Relaxed structures from a DFT study of these cases:
- tetraisopropoxohafnium adsorbed on a full inhibitor layer of acetic acid (bound by AcOH + OH* → C2H3O2* + H2O; 3.4 per nm²) on amorphous SiO2 with 4.1 OH per nm²
- the reaction [C2H3O2]* + Hf(OiPr)4 → OiPr* + [C2H3O2]Hf(OiPr)3 (Hf(OiPr)4 = tetraisopropoxohafnium) at a full inhibitor layer of acetic acid (bound by AcOH + OH* → C2H3O2* + H2O; 3.4 per nm²) on amorphous SiO2 with 4.1 OH per nm²
- the reaction O-H* + Hf(OiPr)4 → O-Hf(OiPr)3* + iPrOH (Hf(OiPr)4 = tetraisopropoxohafnium) at a full inhibitor layer of acetic acid (bound by AcOH + OH* → C2H3O2* + H2O; 3.4 per nm²) on amorphous SiO2 with 4.1 OH per nm²
- tetraisopropoxohafnium adsorbed on a full inhibitor layer of acetic acid (bound by AcOH + OH* → C2H3O2* + H2O; 3.4 per nm²), less one molecule per cell, on amorphous SiO2 with 4.1 OH per nm²
- the reaction O-H* + Hf(OiPr)4 → O-Hf(OiPr)3* + iPrOH (Hf(OiPr)4 = tetraisopropoxohafnium) at a full inhibitor layer of acetic acid (bound by AcOH + OH* → C2H3O2* + H2O; 3.4 per nm²), less one molecule per cell, on amorphous SiO2 with 4.1 OH per nm²
- the reaction [C2H3O2]* + Hf(OiPr)4 → OiPr* + [C2H3O2]Hf(OiPr)3 (Hf(OiPr)4 = tetraisopropoxohafnium) at a full inhibitor layer of acetic acid (bound by AcOH + OH* → C2H3O2* + H2O; 3.4 per nm²), less one molecule per cell, on amorphous SiO2 with 4.1 OH per nm²

They can include metastable forms and reference structures, such as a clean host or a free molecule. Learned potentials proposed many of the starting structures, and made any amorphous part.

A slab (C19H42HfO68Si29), relaxed in r2SCAN+rVV10 with the first 34 atoms held:
159
Lattice="12.0481 0 0 -0.1842 12.0409 0 0 0 30" pbc="T T F"
H 6.495 8.504 6
H 1.397 2.37 6.221
H 5.891 4.253 6.189
H 11.44 11.547 6.235
O 0.269 11.591 6.618
O 0.771 2.226 6.933
O 8.161 3.645 7.092
H 10.633 4.226 7.212
Si 6.606 3.958 7.436
Si 6.571 8.685 7.449
Si 0.771 0.764 7.654
O 7.192 10.182 7.744
H 2.94 4.14 7.884
Si 9.444 3.98 8.027
O 5.941 2.668 8.148
O 7.549 7.546 8.092
O 5.076 8.57 8.086
O 2.237 0.405 8.21
O 6.488 5.182 8.481
O 9.145 0.083 8.704
O 11.695 0.874 8.784
O 9.067 5.368 8.81
O 3.884 10.753 8.875
O 9.703 2.679 8.951
Si 7.654 6.183 8.968
Si 7.948 10.878 9.001
Si 3.326 0.06 9.346
Si 10.2 1.178 9.301
Si 4.285 9.267 9.312
O 8.806 9.659 9.647
O 2.968 8.441 9.835
O 6.863 11.426 10.101
O 5.329 9.28 10.562
O 2.308 11.819 10.685
Si 3.009 4.296 9.326
O 3.028 5.892 9.448
O 4.476 1.162 9.66
Si 5.356 2.518 9.659
O 4.374 3.744 9.991
O 1.798 3.585 10.139
O 7.326 6.41 10.538
Si 2.853 7.017 10.564
O 6.535 2.651 10.781
O 10.32 1.084 10.911
Si 9.205 9.466 11.214
O 1.408 6.768 11.252
O 10.699 9.964 11.497
O 11.745 3.249 11.565
O 4.13 7.033 11.577
O 9.056 3.178 11.739
Si 1.317 3.304 11.664
O 8.992 7.957 11.724
Si 7.108 11.475 11.71
Si 10.458 2.356 11.917
Si 4.96 8.406 11.918
Si 7.606 2.481 11.977
Si 7.657 7.069 11.972
Si 1.984 0.277 12.133
O 7.859 0.889 12.117
O 8.223 10.396 12.085
O 1.97 1.913 12.214
O 0.288 11.81 12.299
O 6.401 7.971 12.492
O 1.723 4.574 12.613
Si 1.192 6.116 12.73
O 5.872 11.177 12.71
Si 11.404 10.609 12.799
O 3.987 9.225 12.91
O 7.936 6 13.156
O 2.727 11.568 13.221
O 11.712 6.138 13.287
O 10.679 1.854 13.438
O 0.199 9.383 13.426
O 7.159 2.939 13.48
O 1.946 7.225 13.662
O 10.312 11.274 13.833
Si 3.335 10.268 13.973
Si 5.871 11.349 14.342
Si 1.149 8.466 14.371
Si 10.201 0.705 14.457
H 5.667 5.618 14.465
H 4.265 6.716 14.476
O 6.093 0.884 14.628
Si 7.299 1.924 14.745
Si 8.257 6.354 14.724
O 9.722 7.062 14.749
Si 11.23 6.546 14.797
O 8.691 1.117 14.881
O 2.274 9.479 14.916
O 7.183 10.555 14.941
O 4.499 10.797 14.939
H 4.519 2.972 15.133
C 5.109 6.342 15.059
O 0.994 0.375 15.196
O 7.237 7.551 15.225
O 0.13 7.731 15.408
O 1.467 4.889 15.54
C 5.921 7.515 15.537
O 8.196 5.153 15.75
O 11.303 5.196 15.751
O 10.954 0.726 15.932
H 4.684 5.852 15.936
H 9.257 9.582 15.922
C 0.199 0.347 16.102
O 7.064 2.751 16.144
C 0.419 4.588 16.062
C 4.631 2.875 16.216
O 5.439 8.417 16.168
C 7.438 10.673 16.278
H 4.516 1.814 16.444
C 5.98 3.34 16.644
H 3.87 3.471 16.711
C 8.601 9.869 16.742
H 11.365 3.002 16.985
O 6.772 11.396 16.978
H 1.107 2.889 17.136
C 0.246 3.553 17.124
H 8.217 8.955 17.205
O 6.135 4.236 17.457
H 9.132 10.435 17.507
C 0.299 11.934 17.493
H 1.367 11.789 17.629
H 11.829 10.985 17.659
Hf 8.232 5.252 17.797
H 10.954 8.622 17.762
O 9.892 6.222 18.022
H 0.171 4.065 18.087
H 11.917 6.403 18.146
H 0.08 0.601 18.217
H 9.48 1.297 18.188
H 5.039 6.878 18.408
O 7.059 6.612 18.485
H 6.984 1.473 18.608
H 6.104 9.088 18.589
C 11.015 6.694 18.711
C 10.981 8.214 18.773
O 8.566 3.692 18.869
C 5.864 7.011 19.122
C 9.639 1.591 19.229
H 10.61 2.084 19.311
H 10.086 8.542 19.309
H 11.864 8.602 19.286
C 5.959 8.483 19.483
C 7.169 1.872 19.608
C 8.535 2.538 19.671
H 9.651 0.69 19.847
H 6.385 2.585 19.865
H 11.037 4.977 20.024
H 5.551 5.084 20.041
H 5.042 8.818 19.975
C 11.077 6.067 20.096
H 6.798 8.645 20.166
H 7.121 1.036 20.309
C 5.616 6.132 20.338
H -0.058 6.354 20.621
H 8.729 2.85 20.708
H 10.216 6.394 20.686
H 4.686 6.41 20.837
H 6.438 6.242 21.051

A slab (C22H50HfO69Si29), relaxed in r2SCAN+rVV10 with the first 34 atoms held:
171
Lattice="12.0481 0 0 -0.1842 12.0409 0 0 0 30" pbc="T T F"
H 6.495 8.504 6
H 1.397 2.37 6.221
H 5.891 4.253 6.189
H 11.44 11.547 6.236
O 0.269 11.591 6.618
O 0.771 2.226 6.933
O 8.161 3.645 7.092
H 10.633 4.226 7.212
Si 6.606 3.958 7.436
Si 6.571 8.685 7.449
Si 0.771 0.764 7.654
O 7.192 10.182 7.744
H 2.94 4.14 7.884
Si 9.444 3.98 8.027
O 5.941 2.668 8.148
O 7.549 7.546 8.092
O 5.076 8.57 8.086
O 2.237 0.405 8.21
O 6.488 5.182 8.481
O 9.145 0.083 8.704
O 11.695 0.874 8.784
O 9.067 5.368 8.81
O 3.884 10.753 8.875
O 9.703 2.679 8.951
Si 7.654 6.183 8.968
Si 7.948 10.878 9.001
Si 3.326 0.06 9.346
Si 10.2 1.178 9.301
Si 4.285 9.267 9.312
O 8.806 9.659 9.647
O 2.968 8.441 9.835
O 6.863 11.426 10.101
O 5.329 9.28 10.562
O 2.308 11.819 10.685
Si 3.004 4.295 9.331
O 2.975 5.888 9.485
O 4.469 1.169 9.661
Si 5.356 2.522 9.66
O 4.379 3.756 9.987
O 1.804 3.561 10.141
O 7.294 6.467 10.507
Si 2.836 7.029 10.591
O 6.54 2.648 10.773
O 10.34 1.1 10.908
Si 9.207 9.484 11.215
O 1.4 6.79 11.323
O 10.693 9.998 11.506
O 11.748 3.278 11.57
O 4.132 7.038 11.582
Si 1.32 3.297 11.666
O 9.017 7.967 11.72
Si 7.106 11.486 11.712
O 9.052 3.177 11.769
Si 10.464 2.368 11.92
Si 7.676 7.087 11.937
Si 4.976 8.402 11.925
Si 7.601 2.468 11.981
Si 2 0.271 12.141
O 7.903 0.885 12.078
O 8.194 10.378 12.088
O 1.968 1.909 12.229
O 0.307 11.811 12.325
O 6.419 7.954 12.511
O 1.755 4.561 12.623
O 5.871 11.259 12.734
Si 1.201 6.092 12.786
Si 11.419 10.61 12.817
O 3.998 9.241 12.892
O 8.001 5.905 12.974
O 2.746 11.58 13.242
O 10.745 1.842 13.423
O 0.223 9.36 13.388
O 7.073 2.883 13.462
H 5.601 5.372 13.512
O 11.764 5.996 13.458
O 1.931 7.185 13.748
O 10.319 11.263 13.85
Si 3.354 10.264 13.977
H 4.165 6.146 14.257
Si 10.222 0.712 14.442
C 5.12 5.667 14.445
Si 1.142 8.472 14.39
Si 5.892 11.366 14.375
Si 8.502 5.742 14.5
H 2.555 3.263 14.673
O 9.095 4.249 14.733
O 6.144 0.866 14.794
O 8.706 1.107 14.808
Si 7.324 1.961 14.788
O 9.679 6.831 14.82
Si 11.26 6.494 14.939
O 2.293 9.465 14.91
O 7.182 10.478 14.893
H 4.969 4.756 15.027
O 4.528 10.761 14.952
H 9.982 4.207 15.119
C 5.998 6.582 15.218
H 0.974 3.02 15.435
O 0.066 7.801 15.419
O 0.675 11.886 15.358
O 7.253 6.052 15.495
C 2.056 3.03 15.608
O 5.711 7.665 15.641
H 9.452 9.673 15.752
O 10.977 0.847 15.913
H 2.369 2.051 15.966
O 11.411 5.26 16
C 0.15 0.333 16.203
O 7.202 2.759 16.211
C 7.517 10.443 16.213
O 2.752 5.229 16.283
H 8.29 8.491 16.323
O 4.988 3.05 16.464
C 8.65 9.511 16.474
C 2.359 4.069 16.626
C 6.05 2.775 16.951
O 6.936 11.106 17.036
H 10.282 3.149 17.145
H 9.668 5.552 17.094
H 4.066 9.536 17.199
C 10.712 5.268 17.286
H 1.593 9.22 17.524
H 9.002 9.631 17.495
C 0.502 0.47 17.646
H 0.803 1.504 17.838
C 10.754 3.858 17.828
H 11.333 7.284 17.801
O 2.235 3.836 17.875
H 6.5 7.87 17.867
H 1.154 11.857 17.879
H 11.791 3.56 17.996
O 2.629 7.587 18.133
C 3.568 9.786 18.135
H 3.331 10.853 18.121
C 11.33 6.28 18.227
H 11.69 0.253 18.278
H 7.161 5.481 18.296
C 2.314 8.948 18.309
H 6.479 1.303 18.373
C 6.291 2.381 18.366
O 5.147 5.688 18.361
Hf 3.231 5.791 18.358
H 0.311 6.008 18.467
H 7.184 2.87 18.753
H 10.223 3.814 18.781
C 6.409 5.988 18.92
C 6.66 7.486 18.873
H 5.42 2.612 18.973
H 4.262 9.601 18.958
H 10.763 6.3 19.161
H 7.683 7.713 19.186
H 5.974 7.997 19.553
C 1.665 9.144 19.67
H 0.759 8.542 19.758
H 1.404 10.193 19.831
O 2.755 5.445 20.194
H 2.846 2.772 20.288
H 0.563 3.909 20.308
C 6.489 5.46 20.344
H 6.316 4.384 20.379
H 2.357 8.836 20.457
H 7.47 5.668 20.777
H 5.728 5.947 20.959
C 3.09 3.297 21.214
H 4.168 3.464 21.248
C 0.843 4.434 21.224
H 0.337 5.401 21.24
C 2.351 4.627 21.262
H 2.814 2.664 22.06
H 0.502 3.848 22.081
H 2.616 5.146 22.195

A slab (C11H26O64Si29), relaxed in r2SCAN+rVV10 with the first 34 atoms held:
130
Lattice="12.0481 0 0 -0.1842 12.0409 0 0 0 30" pbc="T T F"
H 6.495 8.504 6
H 1.397 2.37 6.221
H 5.891 4.253 6.189
H 11.44 11.547 6.235
O 0.269 11.591 6.618
O 0.771 2.226 6.933
O 8.161 3.645 7.092
H 10.633 4.226 7.212
Si 6.606 3.958 7.436
Si 6.571 8.685 7.449
Si 0.771 0.764 7.654
O 7.192 10.182 7.744
H 2.94 4.14 7.884
Si 9.444 3.98 8.027
O 5.941 2.668 8.148
O 7.549 7.546 8.092
O 5.076 8.57 8.086
O 2.237 0.405 8.21
O 6.488 5.182 8.481
O 9.145 0.083 8.704
O 11.695 0.874 8.784
O 9.067 5.368 8.81
O 3.884 10.753 8.875
O 9.703 2.679 8.951
Si 7.654 6.183 8.968
Si 7.948 10.878 9.001
Si 3.326 0.06 9.346
Si 10.2 1.178 9.301
Si 4.285 9.267 9.312
O 8.806 9.659 9.647
O 2.968 8.441 9.835
O 6.863 11.426 10.101
O 5.329 9.28 10.562
O 2.308 11.819 10.685
Si 3.012 4.297 9.332
O 3.016 5.892 9.465
O 4.476 1.163 9.661
Si 5.361 2.516 9.661
O 4.382 3.746 9.991
O 1.806 3.595 10.158
O 7.313 6.461 10.519
Si 2.855 7.023 10.577
O 6.551 2.647 10.777
O 10.311 1.072 10.905
Si 9.21 9.484 11.212
O 1.411 6.797 11.278
O 11.737 3.233 11.542
O 10.692 10.017 11.475
O 4.143 7.031 11.578
Si 1.309 3.304 11.676
O 9.027 7.969 11.723
Si 7.094 11.462 11.717
Si 10.479 2.314 11.926
O 9.057 3.148 11.862
Si 7.681 7.1 11.949
Si 4.974 8.402 11.924
Si 7.58 2.431 12.003
Si 2.003 0.284 12.14
O 7.9 0.86 12.067
O 8.19 10.363 12.091
O 1.982 1.922 12.222
O 0.299 11.842 12.289
O 6.418 7.965 12.514
O 1.663 4.58 12.642
Si 1.131 6.123 12.732
Si 11.434 10.623 12.777
O 5.871 11.247 12.756
O 3.985 9.225 12.893
O 8 5.956 13.029
O 2.742 11.57 13.231
O 11.641 6.173 13.269
O 0.269 9.384 13.311
O 10.755 1.804 13.426
O 7.055 2.825 13.49
H 9.273 3.814 13.677
O 1.884 7.162 13.744
H 5.377 5.598 13.759
O 10.353 11.238 13.848
Si 3.339 10.257 13.974
Si 1.111 8.479 14.357
Si 5.892 11.328 14.406
Si 10.234 0.678 14.454
Si 8.536 5.658 14.525
O 9.214 4.192 14.565
H 4.236 6.698 14.596
C 5.033 5.97 14.724
O 8.701 1.039 14.773
Si 7.324 1.898 14.821
O 6.136 0.823 14.853
Si 11.29 6.473 14.855
O 2.27 9.455 14.902
O 7.181 10.433 14.904
O 9.689 6.713 14.979
O 4.518 10.72 14.958
O 0.939 0.13 15.253
H 4.664 5.1 15.273
O -0.003 7.848 15.36
C 6.161 6.569 15.489
O 7.278 5.743 15.555
O 11.874 5.212 15.656
H 9.489 9.662 15.663
O 10.959 0.799 15.937
O 6.155 7.617 16.064
C 0.196 0.427 16.155
O 7.37 2.742 16.224
C 7.582 10.457 16.214
O 5.193 3.27 16.396
H 8.392 8.538 16.447
C 8.752 9.568 16.459
H 1.202 3.286 16.702
C 6.292 3.238 16.883
H 2.131 4.775 16.866
O 7.019 11.133 17.034
H 10.666 3.366 17.108
C -0.004 5.022 17.07
C 1.272 4.227 17.252
H 9.184 9.792 17.43
H 9.922 4.925 17.469
H 0.107 6.005 17.545
C 0.543 0.42 17.607
C 10.817 4.319 17.62
H 1.596 0.192 17.736
H 0.3 1.386 18.05
H 7.384 4.544 18.139
H 11.792 11.715 18.114
C 6.666 3.729 18.243
H 1.446 4.008 18.308
H 10.929 4.137 18.691
H 7.157 2.929 18.799
H 5.782 4.075 18.77

A molecule (C11H24HfO5), relaxed in r2SCAN+rVV10:
41
C11H24HfO5
C -2.573 -2.676 -3.09
C -1.809 -1.711 -2.249
O -1.696 -0.492 -2.571
O -1.25 -2.104 -1.169
H -1.934 -3.526 -3.331
H -2.934 -2.201 -3.997
H -3.411 -3.063 -2.509
Hf -0.472 -0.08 -0.746
C -2.238 1.562 2.215
C -2.009 2.252 0.88
C -0.953 3.34 0.976
O -1.626 1.303 -0.09
H -2.995 0.783 2.118
H -2.57 2.277 2.971
H -1.308 1.1 2.555
H -2.953 2.699 0.54
H -0.777 3.788 -0.003
H -0.013 2.913 1.336
H -1.262 4.125 1.669
C 2.3 2.617 -1.439
C 2.323 1.153 -1.846
C 3.316 0.347 -1.025
O 1.033 0.604 -1.711
H 2.048 2.705 -0.379
H 1.551 3.16 -2.017
H 3.273 3.083 -1.602
H 2.595 1.084 -2.908
H 3.043 0.389 0.032
H 3.31 -0.698 -1.339
H 4.328 0.739 -1.142
C 1.576 -2.772 1.244
C 0.643 -1.73 1.84
C -0.625 -2.356 2.399
O 0.312 -0.777 0.86
H 2.468 -2.296 0.834
H 1.065 -3.306 0.44
H 1.886 -3.496 2.001
H 1.168 -1.201 2.648
H -1.283 -1.586 2.804
H -0.391 -3.065 3.196
H -1.155 -2.885 1.604

A slab (C20H48HfO68Si29), relaxed in r2SCAN+rVV10 with the first 34 atoms held:
166
Lattice="12.0481 0 0 -0.1842 12.0409 0 0 0 30" pbc="T T F"
H 6.495 8.504 6
H 1.397 2.37 6.221
H 5.891 4.253 6.189
H 11.44 11.547 6.236
O 0.269 11.591 6.618
O 0.771 2.226 6.933
O 8.161 3.645 7.092
H 10.633 4.226 7.212
Si 6.606 3.958 7.436
Si 6.571 8.685 7.449
Si 0.771 0.764 7.654
O 7.192 10.182 7.744
H 2.94 4.14 7.884
Si 9.444 3.98 8.027
O 5.941 2.668 8.148
O 7.549 7.546 8.092
O 5.076 8.57 8.086
O 2.237 0.405 8.21
O 6.488 5.182 8.481
O 9.145 0.083 8.704
O 11.695 0.874 8.784
O 9.067 5.368 8.81
O 3.884 10.753 8.875
O 9.703 2.679 8.951
Si 7.654 6.183 8.968
Si 7.948 10.878 9.001
Si 3.326 0.06 9.346
Si 10.2 1.178 9.301
Si 4.285 9.267 9.312
O 8.806 9.659 9.647
O 2.968 8.441 9.835
O 6.863 11.426 10.101
O 5.329 9.28 10.562
O 2.308 11.819 10.685
Si 2.994 4.304 9.333
O 2.978 5.896 9.481
O 4.471 1.167 9.666
Si 5.35 2.527 9.656
O 4.366 3.752 9.986
O 1.791 3.589 10.154
O 7.313 6.452 10.523
Si 2.826 7.03 10.595
O 6.542 2.676 10.763
O 10.328 1.071 10.903
Si 9.218 9.483 11.218
O 1.385 6.811 11.307
O 11.709 3.267 11.536
O 10.705 9.992 11.525
O 4.131 7.033 11.579
Si 1.278 3.328 11.672
O 9.009 7.972 11.726
Si 7.112 11.478 11.709
Si 10.469 2.319 11.923
O 9.052 3.161 11.852
Si 4.971 8.398 11.911
O 7.899 0.886 12.031
Si 7.574 2.454 11.982
Si 7.674 7.09 11.958
Si 2.014 0.286 12.142
O 8.213 10.387 12.09
O 1.917 1.921 12.22
O 0.375 11.721 12.416
O 6.407 7.96 12.517
O 1.655 4.593 12.642
Si 1.139 6.156 12.791
O 5.893 11.264 12.751
O 3.993 9.266 12.851
Si 11.423 10.548 12.868
O 7.986 5.952 13.048
O 2.826 11.674 13.242
O 10.759 1.8 13.412
O 7.015 2.84 13.461
O 11.739 6.278 13.483
O 0.13 9.259 13.484
H 9.371 3.812 13.719
O 2.03 7.19 13.71
Si 3.376 10.304 13.929
O 10.385 11.254 13.911
H 5.556 4.806 14.088
H 5.231 6.523 14.247
Si 1.196 8.427 14.387
Si 5.916 11.355 14.393
Si 10.245 0.706 14.496
Si 8.584 5.673 14.526
O 9.145 4.149 14.595
O 8.666 1.028 14.69
O 6.116 0.852 14.838
Si 7.325 1.915 14.781
C 5.221 5.575 14.787
O 2.264 9.551 14.821
H 2.134 3.029 14.917
O 9.795 6.646 14.932
O 7.197 10.456 14.91
O 4.554 10.718 14.938
H 4.212 5.371 15.137
Si 11.388 6.337 15.211
O 0.118 4.77 15.304
O 0.329 7.687 15.565
O 7.455 5.901 15.681
O 10.977 0.873 15.918
C 1.711 3.145 15.919
H 9.608 9.965 15.947
H 0.905 2.414 16.009
C 1.171 4.528 16.044
C 6.14 5.668 15.96
H 8.545 8.588 16.098
O 7.178 2.799 16.151
C 7.571 10.475 16.227
C 8.737 9.588 16.488
H 10.42 1.345 16.563
H 4.287 8.978 16.635
H 2.486 2.972 16.662
O 1.706 5.382 16.758
H 9.599 4.958 16.889
O 11.18 6.278 16.974
O 6.992 11.157 17.034
O 5.796 5.599 17.107
H 2.541 10.721 17.122
C 7.826 2.584 17.332
O 8.942 2.129 17.386
O 2.638 8.106 17.437
C 3.738 8.978 17.584
H 8.951 9.554 17.551
C 10.197 5.455 17.657
Hf 0.944 7.292 17.823
H 11.497 3.731 17.892
H 8.815 7.097 17.865
C 3.254 10.389 17.877
H 4.099 11.081 17.895
H 11.089 11.144 17.919
H 6.638 4.001 18.37
H 6.117 2.334 18.531
C 6.998 2.979 18.501
C 10.871 4.39 18.498
C 9.311 6.357 18.49
H 5.007 7.466 18.466
O -0.105 8.735 18.527
C 4.664 8.477 18.679
H 3.684 5.343 18.848
H 5.532 9.136 18.762
H 2.759 10.409 18.851
C 11.451 11.04 18.942
H 10.113 3.765 18.97
H 8.54 5.77 18.993
H 0.455 11.336 18.96
H 9.909 6.872 19.246
H 11.482 4.852 19.271
H 7.569 2.868 19.418
O 1.26 6.266 19.423
H 10.234 9.349 19.438
C 11.305 9.606 19.423
H 1.555 4.253 19.549
H 4.138 8.476 19.638
H 10.886 11.722 19.581
C 3.402 5.269 19.899
C 1.894 5.173 20.05
H 3.882 4.386 20.33
H 3.778 6.153 20.418
C 11.868 9.402 20.82
H 0.883 9.655 20.83
H 11.765 8.359 21.124
C 1.462 5.123 21.506
H 11.352 10.035 21.545
H 0.376 5.056 21.583
H 1.9 4.261 22.012
H 1.787 6.031 22.019

A slab (C20H48HfO68Si29), relaxed in r2SCAN+rVV10 with the first 34 atoms held:
166
Lattice="12.0481 0 0 -0.1842 12.0409 0 0 0 30" pbc="T T F"
H 6.495 8.504 6
H 1.397 2.37 6.221
H 5.891 4.253 6.189
H 11.44 11.547 6.236
O 0.269 11.591 6.618
O 0.771 2.226 6.933
O 8.161 3.645 7.092
H 10.633 4.226 7.212
Si 6.606 3.958 7.436
Si 6.571 8.685 7.449
Si 0.771 0.764 7.654
O 7.192 10.182 7.744
H 2.94 4.14 7.884
Si 9.444 3.98 8.027
O 5.941 2.668 8.148
O 7.549 7.546 8.092
O 5.076 8.57 8.086
O 2.237 0.405 8.21
O 6.488 5.182 8.481
O 9.145 0.083 8.704
O 11.695 0.874 8.784
O 9.067 5.368 8.81
O 3.884 10.753 8.875
O 9.703 2.679 8.951
Si 7.654 6.183 8.968
Si 7.948 10.878 9.001
Si 3.326 0.06 9.346
Si 10.2 1.178 9.301
Si 4.285 9.267 9.312
O 8.806 9.659 9.647
O 2.968 8.441 9.835
O 6.863 11.426 10.101
O 5.329 9.28 10.562
O 2.308 11.819 10.685
Si 2.984 4.31 9.332
O 2.966 5.902 9.478
O 4.464 1.171 9.663
Si 5.341 2.531 9.653
O 4.355 3.755 9.98
O 1.78 3.61 10.167
O 7.325 6.453 10.519
Si 2.825 7.032 10.596
O 6.519 2.678 10.764
O 10.337 1.088 10.907
Si 9.22 9.49 11.217
O 1.383 6.812 11.316
O 11.696 3.294 11.549
O 10.71 10.002 11.517
O 4.127 7.029 11.581
Si 1.264 3.339 11.68
O 9.02 7.98 11.731
Si 7.116 11.491 11.708
O 9.027 3.179 11.767
Si 10.435 2.359 11.912
Si 4.984 8.387 11.913
O 7.885 0.903 12.038
Si 7.571 2.479 11.97
Si 7.696 7.076 11.956
Si 2.021 0.296 12.14
O 8.225 10.406 12.087
O 1.913 1.932 12.223
O 0.38 11.738 12.418
O 6.419 7.931 12.502
O 1.633 4.598 12.671
O 5.896 11.255 12.743
Si 1.138 6.169 12.801
O 4 9.261 12.848
Si 11.423 10.568 12.855
O 8.051 5.91 13.006
O 2.835 11.677 13.237
O 10.734 1.84 13.41
O 7.019 2.871 13.452
O 11.744 6.305 13.515
O 0.132 9.279 13.479
O 2.034 7.205 13.714
Si 3.397 10.309 13.922
O 10.388 11.279 13.899
Si 1.206 8.455 14.371
Si 5.929 11.354 14.385
Si 10.224 0.726 14.474
H 10.146 3.904 14.53
Si 8.614 5.568 14.478
O 9.202 4.059 14.642
H 4.677 5.406 14.634
O 8.65 1.029 14.689
Si 7.313 1.923 14.75
O 6.108 0.858 14.812
O 2.276 9.567 14.823
O 9.762 6.595 14.949
O 7.242 10.5 14.888
O 4.568 10.718 14.937
H 2.017 2.987 15.012
Si 11.365 6.403 15.231
O -0.012 4.786 15.362
O 6.473 7.629 15.428
O 7.303 5.545 15.473
C 6.278 6.446 15.506
C 4.945 5.782 15.628
O 0.343 7.725 15.566
O 10.942 0.925 15.907
H 9.613 10.019 15.862
H 0.696 2.405 16.015
C 1.531 3.107 15.985
H 4.184 6.486 15.959
O 7.142 2.793 16.133
C 1.046 4.509 16.091
H 8.601 8.623 16.165
C 7.56 10.455 16.211
H 5 4.918 16.29
H 4.329 8.869 16.5
C 8.787 9.653 16.473
H 10.329 1.3 16.565
H 2.248 2.9 16.774
O 1.622 5.358 16.777
O 11.156 6.421 17.004
O 6.89 11.025 17.037
H 9.358 5.43 17.085
H 2.678 10.592 17.244
C 7.82 2.707 17.288
O 8.853 2.094 17.423
O 2.763 7.952 17.424
H 11.034 3.69 17.513
C 3.882 8.82 17.498
H 9.045 9.704 17.527
C 10.179 5.671 17.766
Hf 0.978 7.344 17.804
H 11.281 11.285 17.774
C 3.446 10.211 17.918
H 4.298 10.892 17.901
H 7.032 4.513 18.07
H 5.203 7.239 18.162
C 10.779 4.388 18.31
C 7.134 3.47 18.375
H 5.809 8.881 18.449
H 6.127 3.072 18.51
H 9.234 7.485 18.452
C 4.917 8.252 18.454
O 0.083 8.903 18.458
C 11.666 11.225 18.791
H 0.673 11.509 18.774
H 11.665 4.615 18.899
C 9.651 6.568 18.869
H 3.031 10.18 18.93
H 10.059 3.881 18.952
H 7.692 3.396 19.303
C 11.519 9.814 19.336
H 3.69 5.635 19.403
H 8.869 6.051 19.428
O 1.137 6.327 19.434
H 10.447 9.564 19.385
H 11.121 11.94 19.412
H 4.517 8.216 19.47
H 10.453 6.829 19.564
H 1.593 4.354 19.687
C 1.72 5.313 20.216
C 3.208 5.568 20.38
C 0.063 9.661 20.727
H 1.125 9.919 20.709
H 3.369 6.513 20.904
H 3.677 4.767 20.955
H -0.032 8.63 21.07
H -0.069 5.056 21.397
H 11.605 10.317 21.439
C 0.997 5.236 21.55
H 1.112 6.179 22.089
H 1.4 4.43 22.167
